Relaxed structures from a DFT study of SiI3N(C(CH3)(NCH3))(CH3) adsorbed on Si-terminated IrSi(011) (axes b < a < c)

They can include metastable forms and reference structures, such as a clean host or a free molecule. Learned potentials proposed many of the starting structures, and made any amorphous part.

A slab (C4H9I3Ir48N2Si49), relaxed in rev-vdW-DF2 with the first 48 atoms held:
115
Lattice="13.176 0 0 -5.5698 11.9409 0 0 0 27.5" pbc="T T F"
Si 6.923 2.416 6
Si -0.296 2.818 6
Si 2.237 5.401 6
Si 8.194 5.803 6
Si -2.449 8.386 6
Si 3.507 8.788 6
Si 6.04 11.371 6
Si -1.179 11.774 6
Ir 0.398 0.6 6.788
Ir 4.62 2.107 6.788
Ir 8.888 3.585 6.788
Ir -0.066 5.092 6.788
Ir 4.201 6.571 6.788
Ir 8.423 8.078 6.788
Ir -0.485 9.556 6.788
Ir 3.737 11.063 6.788
Ir 6.696 0.194 7.05
Ir 10.963 1.672 7.05
Ir 2.009 3.179 7.05
Ir 6.277 4.657 7.05
Ir -2.677 6.164 7.05
Ir 1.59 7.643 7.05
Ir 5.812 9.15 7.05
Ir -3.096 10.628 7.05
Si 2.703 0.961 7.837
Si 8.66 1.364 7.837
Si 11.193 3.947 7.837
Si 3.973 4.349 7.837
Si 6.506 6.932 7.837
Si -0.713 7.334 7.837
Si 1.82 9.917 7.837
Si 7.777 10.319 7.837
Si 12.434 0.724 8.916
Si 5.215 1.126 8.916
Si 7.747 3.709 8.916
Si 0.528 4.111 8.916
Si 3.061 6.694 8.916
Si 9.018 7.096 8.916
Si -1.625 9.68 8.916
Si 4.331 10.082 8.916
Ir 10.131 0.415 9.704
Ir 1.222 1.894 9.704
Ir 5.444 3.401 9.704
Ir 9.712 4.879 9.704
Ir 0.758 6.386 9.704
Ir 5.025 7.864 9.704
Ir -3.929 9.371 9.704
Ir 0.339 10.849 9.704
Ir 7.525 1.505 9.916
Ir -1.374 2.979 9.914
Ir 2.834 4.487 9.911
Ir 7.118 5.967 9.897
Ir -1.851 7.473 9.915
Ir 2.431 8.951 9.907
Ir 6.643 10.459 9.915
Ir -2.259 11.932 9.912
Si 3.514 2.273 10.743
Si 9.509 2.652 10.736
Si -1.182 5.259 10.746
Si 4.824 5.631 10.713
Si 7.317 8.242 10.75
Si 0.13 8.626 10.729
Si 2.632 11.228 10.746
Si -4.553 11.608 10.747
Si 0.112 2.143 11.887
Si 6.108 2.498 11.906
Si 8.603 5.131 11.875
Si 1.443 5.465 11.874
Si 3.921 8.114 11.879
Si -3.238 8.468 11.885
Si -0.775 11.098 11.881
Si 5.26 11.453 11.883
Ir 6.29 4.828 12.524
Ir 1.611 7.812 12.545
Ir 6.848 0.28 12.591
Ir 10.98 1.852 12.591
Ir 2.17 3.259 12.584
Ir -2.531 6.256 12.613
Ir 5.966 9.243 12.604
Ir -3.078 10.805 12.593
Ir 4.198 1.345 12.791
Ir 8.367 2.88 12.788
Ir -0.492 4.331 12.81
Ir 3.677 5.834 12.761
Ir 8.002 7.315 12.818
Ir -0.997 8.848 12.794
Ir 3.319 10.297 12.818
Ir 7.492 11.841 12.807
Si 9.101 0.647 13.41
Si 1.867 1.058 13.426
Si 10.342 4.04 13.42
Si -0.271 6.619 13.399
Si 5.666 6.991 13.369
Si 8.216 9.599 13.418
Si 0.98 10.003 13.402
Si 4.393 3.636 13.582
H 5.995 1.935 15.106
H 1.722 4.463 15.127
H 6.981 3.377 15.433
N 4.842 3.65 15.433
C 6.053 2.85 15.712
H 2.584 3.204 16.042
C 2.194 4.228 16.092
I 4.169 8.54 16.066
C 4.591 4.679 16.244
H 6.55 5.52 16.312
N 3.32 5.14 16.404
H 6.081 2.569 16.775
I 0.497 7.159 16.758
H 1.446 4.298 16.894
C 5.722 5.295 17.006
Si 2.895 6.724 17.14
H 5.441 6.205 17.543
H 6.1 4.579 17.753
I 3.213 6.525 19.594

A slab (C4H9I3Ir48N2Si49), relaxed in rev-vdW-DF2 with the first 48 atoms held:
115
Lattice="13.176 0 0 -5.5698 11.9409 0 0 0 27.5" pbc="T T F"
Si 6.923 2.416 6
Si -0.296 2.818 6
Si 2.237 5.401 6
Si 8.194 5.803 6
Si -2.449 8.386 6
Si 3.507 8.788 6
Si 6.04 11.371 6
Si -1.179 11.774 6
Ir 0.398 0.6 6.788
Ir 4.62 2.107 6.788
Ir 8.888 3.585 6.788
Ir -0.066 5.092 6.788
Ir 4.201 6.571 6.788
Ir 8.423 8.078 6.788
Ir -0.485 9.556 6.788
Ir 3.737 11.063 6.788
Ir 6.696 0.194 7.05
Ir 10.963 1.672 7.05
Ir 2.009 3.179 7.05
Ir 6.277 4.657 7.05
Ir -2.677 6.164 7.05
Ir 1.59 7.643 7.05
Ir 5.812 9.15 7.05
Ir -3.096 10.628 7.05
Si 2.703 0.961 7.837
Si 8.66 1.364 7.837
Si 11.193 3.947 7.837
Si 3.973 4.349 7.837
Si 6.506 6.932 7.837
Si -0.713 7.334 7.837
Si 1.82 9.917 7.837
Si 7.777 10.319 7.837
Si 12.434 0.724 8.916
Si 5.215 1.126 8.916
Si 7.747 3.709 8.916
Si 0.528 4.111 8.916
Si 3.061 6.694 8.916
Si 9.018 7.096 8.916
Si -1.625 9.68 8.916
Si 4.331 10.082 8.916
Ir 10.131 0.415 9.704
Ir 1.222 1.894 9.704
Ir 5.444 3.401 9.704
Ir 9.712 4.879 9.704
Ir 0.758 6.386 9.704
Ir 5.025 7.864 9.704
Ir -3.929 9.371 9.704
Ir 0.339 10.849 9.704
Ir 7.525 1.505 9.916
Ir -1.375 2.979 9.914
Ir 2.834 4.486 9.91
Ir 7.118 5.967 9.897
Ir -1.851 7.473 9.914
Ir 2.432 8.952 9.907
Ir 6.643 10.459 9.915
Ir -2.259 11.932 9.912
Si 3.515 2.273 10.743
Si 9.509 2.652 10.736
Si -1.183 5.259 10.746
Si 4.824 5.632 10.714
Si 0.13 8.626 10.727
Si 2.632 11.229 10.745
Si -4.553 11.609 10.747
Si 7.316 8.242 10.751
Si 0.111 2.142 11.887
Si 6.108 2.499 11.907
Si 8.602 5.131 11.876
Si 1.443 5.465 11.874
Si 3.921 8.114 11.879
Si -3.239 8.467 11.885
Si -0.775 11.099 11.881
Si 5.26 11.453 11.883
Ir 6.289 4.829 12.526
Ir 1.61 7.813 12.543
Ir 6.848 0.281 12.592
Ir 10.979 1.852 12.591
Ir 2.169 3.259 12.582
Ir -2.531 6.255 12.613
Ir 5.965 9.242 12.608
Ir -3.079 10.805 12.592
Ir 4.198 1.347 12.793
Ir 8.366 2.88 12.787
Ir -0.492 4.331 12.809
Ir 3.676 5.835 12.762
Ir 8.002 7.315 12.818
Ir -0.998 8.848 12.793
Ir 3.318 10.296 12.817
Ir 7.492 11.841 12.807
Si 9.1 0.646 13.409
Si 1.867 1.057 13.425
Si 10.341 4.04 13.421
Si -0.272 6.62 13.396
Si 5.664 6.992 13.373
Si 8.216 9.599 13.418
Si 0.978 10.003 13.4
Si 4.392 3.638 13.583
H 6.038 1.984 15.102
H 1.69 4.395 15.125
N 4.836 3.664 15.436
H 6.981 3.449 15.458
C 6.065 2.893 15.719
H 2.585 3.161 16.045
C 2.169 4.175 16.091
I 4.057 8.536 16.076
C 4.555 4.685 16.247
H 6.488 5.584 16.335
N 3.272 5.117 16.399
I 0.401 7.074 16.716
H 6.088 2.6 16.779
H 1.42 4.229 16.893
C 5.664 5.324 17.02
Si 2.807 6.693 17.125
H 5.353 6.218 17.569
H 6.061 4.61 17.76
I 3.091 6.506 19.583

A slab (C4H9I3Ir48N2Si49), relaxed in rev-vdW-DF2 with the first 48 atoms held:
115
Lattice="13.176 0 0 -5.5698 11.9409 0 0 0 27.5" pbc="T T F"
Si 6.923 2.416 6
Si -0.296 2.818 6
Si 2.237 5.401 6
Si 8.194 5.803 6
Si -2.449 8.386 6
Si 3.507 8.788 6
Si 6.04 11.371 6
Si -1.179 11.774 6
Ir 0.398 0.6 6.788
Ir 4.62 2.107 6.788
Ir 8.888 3.585 6.788
Ir -0.066 5.092 6.788
Ir 4.201 6.571 6.788
Ir 8.423 8.078 6.788
Ir -0.485 9.556 6.788
Ir 3.737 11.063 6.788
Ir 6.696 0.194 7.05
Ir 10.963 1.672 7.05
Ir 2.009 3.179 7.05
Ir 6.277 4.657 7.05
Ir -2.677 6.164 7.05
Ir 1.59 7.643 7.05
Ir 5.812 9.15 7.05
Ir -3.096 10.628 7.05
Si 2.703 0.961 7.837
Si 8.66 1.364 7.837
Si 11.193 3.947 7.837
Si 3.973 4.349 7.837
Si 6.506 6.932 7.837
Si -0.713 7.334 7.837
Si 1.82 9.917 7.837
Si 7.777 10.319 7.837
Si 12.434 0.724 8.916
Si 5.215 1.126 8.916
Si 7.747 3.709 8.916
Si 0.528 4.111 8.916
Si 3.061 6.694 8.916
Si 9.018 7.096 8.916
Si -1.625 9.68 8.916
Si 4.331 10.082 8.916
Ir 10.131 0.415 9.704
Ir 1.222 1.894 9.704
Ir 5.444 3.401 9.704
Ir 9.712 4.879 9.704
Ir 0.758 6.386 9.704
Ir 5.025 7.864 9.704
Ir -3.929 9.371 9.704
Ir 0.339 10.849 9.704
Ir 7.523 1.503 9.915
Ir -1.374 2.979 9.895
Ir 2.838 4.486 9.916
Ir 7.116 5.964 9.913
Ir -1.85 7.473 9.913
Ir 2.429 8.951 9.91
Ir 6.64 10.461 9.917
Ir -2.257 11.933 9.911
Si 9.507 2.652 10.726
Si -1.176 5.257 10.748
Si 4.819 5.639 10.74
Si 7.314 8.246 10.748
Si 0.132 8.625 10.738
Si -4.545 11.607 10.727
Si 3.515 2.268 10.763
Si 2.628 11.233 10.753
Si 0.11 2.159 11.866
Si 6.136 2.489 11.88
Si 8.606 5.134 11.887
Si 1.454 5.486 11.883
Si 3.921 8.124 11.881
Si -3.228 8.475 11.88
Si -0.76 11.12 11.88
Si 5.226 11.471 11.905
Ir 10.977 1.867 12.537
Ir 6.876 0.286 12.61
Ir 2.165 3.281 12.616
Ir 6.298 4.834 12.583
Ir -2.523 6.261 12.602
Ir 1.609 7.828 12.577
Ir 5.968 9.254 12.61
Ir -3.074 10.816 12.592
Ir 4.204 1.357 12.846
Ir 8.372 2.867 12.784
Ir -0.484 4.339 12.812
Ir 3.694 5.878 12.801
Ir 8.008 7.324 12.808
Ir -0.993 8.869 12.795
Ir 3.328 10.307 12.8
Ir 7.487 11.839 12.768
Si 1.833 1.073 13.401
Si 4.415 3.652 13.422
Si 10.349 4.033 13.412
Si -0.268 6.625 13.412
Si 5.673 7.034 13.411
Si 8.223 9.61 13.412
Si 0.992 10.019 13.419
Si 9.101 0.667 13.6
H 11.486 0.984 14.981
H 6.521 1.664 15.012
N 9.522 0.447 15.47
H 5.758 11.238 15.524
C 10.975 0.327 15.701
H 7.904 2.354 15.911
I -1.506 11.811 15.895
C 7.009 1.722 15.996
C 8.726 0.018 16.439
N 7.413 0.387 16.497
H 11.238 0.649 16.717
H 6.318 2.174 16.725
I 1.019 8.939 16.888
H 4.293 10.276 17.174
Si 0.534 11.342 17.202
C 3.721 11.134 17.556
H 4.413 11.761 18.143
H 2.949 10.785 18.247
I 5.905 0.007 19.598

A slab (C4H9I3Ir48N2Si49), relaxed in rev-vdW-DF2 with the first 48 atoms held:
115
Lattice="13.176 0 0 -5.5698 11.9409 0 0 0 27.5" pbc="T T F"
Si 6.923 2.416 6
Si -0.296 2.818 6
Si 2.237 5.401 6
Si 8.194 5.803 6
Si -2.449 8.386 6
Si 3.507 8.788 6
Si 6.04 11.371 6
Si -1.179 11.774 6
Ir 0.398 0.6 6.788
Ir 4.62 2.107 6.788
Ir 8.888 3.585 6.788
Ir -0.066 5.092 6.788
Ir 4.201 6.571 6.788
Ir 8.423 8.078 6.788
Ir -0.485 9.556 6.788
Ir 3.737 11.063 6.788
Ir 6.696 0.194 7.05
Ir 10.963 1.672 7.05
Ir 2.009 3.179 7.05
Ir 6.277 4.657 7.05
Ir -2.677 6.164 7.05
Ir 1.59 7.643 7.05
Ir 5.812 9.15 7.05
Ir -3.096 10.628 7.05
Si 2.703 0.961 7.837
Si 8.66 1.364 7.837
Si 11.193 3.947 7.837
Si 3.973 4.349 7.837
Si 6.506 6.932 7.837
Si -0.713 7.334 7.837
Si 1.82 9.917 7.837
Si 7.777 10.319 7.837
Si 12.434 0.724 8.916
Si 5.215 1.126 8.916
Si 7.747 3.709 8.916
Si 0.528 4.111 8.916
Si 3.061 6.694 8.916
Si 9.018 7.096 8.916
Si -1.625 9.68 8.916
Si 4.331 10.082 8.916
Ir 10.131 0.415 9.704
Ir 1.222 1.894 9.704
Ir 5.444 3.401 9.704
Ir 9.712 4.879 9.704
Ir 0.758 6.386 9.704
Ir 5.025 7.864 9.704
Ir -3.929 9.371 9.704
Ir 0.339 10.849 9.704
Ir 7.525 1.508 9.898
Ir -1.377 2.976 9.914
Ir 2.84 4.49 9.913
Ir 7.115 5.964 9.915
Ir -1.849 7.472 9.912
Ir 2.429 8.948 9.916
Ir 6.641 10.46 9.913
Ir -2.257 11.933 9.913
Si 3.513 2.274 10.734
Si 9.507 2.65 10.747
Si -1.175 5.256 10.742
Si 4.824 5.634 10.747
Si 7.316 8.244 10.745
Si 0.133 8.627 10.738
Si 2.626 11.234 10.725
Si -4.551 11.607 10.744
Si 0.11 2.142 11.882
Si 6.146 2.505 11.876
Si 8.604 5.129 11.885
Si 1.468 5.48 11.874
Si 3.914 8.102 11.878
Si -3.235 8.472 11.876
Si -0.748 11.081 11.905
Si 5.259 11.459 11.887
Ir 6.863 0.29 12.546
Ir 10.981 1.845 12.603
Ir 2.168 3.27 12.587
Ir 6.301 4.838 12.605
Ir -2.523 6.262 12.602
Ir 1.601 7.825 12.585
Ir 5.964 9.242 12.59
Ir -3.071 10.808 12.594
Ir 4.205 1.341 12.788
Ir 8.38 2.884 12.806
Ir -0.482 4.329 12.802
Ir 3.695 5.866 12.812
Ir 8.007 7.322 12.811
Ir -0.997 8.853 12.784
Ir 3.305 10.282 12.772
Ir 7.497 11.84 12.807
Si 9.088 0.627 13.413
Si 1.87 1.06 13.412
Si 4.42 3.622 13.414
Si 10.356 4.044 13.415
Si -0.251 6.605 13.382
Si 5.673 7.031 13.422
Si 8.22 9.605 13.414
Si 1.003 10.011 13.548
H 5.432 0.129 15.111
H 2.263 7.957 15.207
N 0.703 10.187 15.413
H 3.312 9.297 15.642
H -1.328 10.832 15.564
C -0.309 11.197 15.762
I -1.965 7.907 16.048
C 2.498 8.662 16.033
C 1.278 9.458 16.344
H -0.206 11.486 16.815
H 2.846 8.088 16.898
N 0.764 9.421 17.637
Si -0.849 8.822 18.053
H 2.542 10.219 18.452
C 1.75 9.514 18.737
H 2.193 8.542 18.998
I -2.119 10.616 19.188
H 1.245 9.913 19.627
I -0.518 6.983 19.682
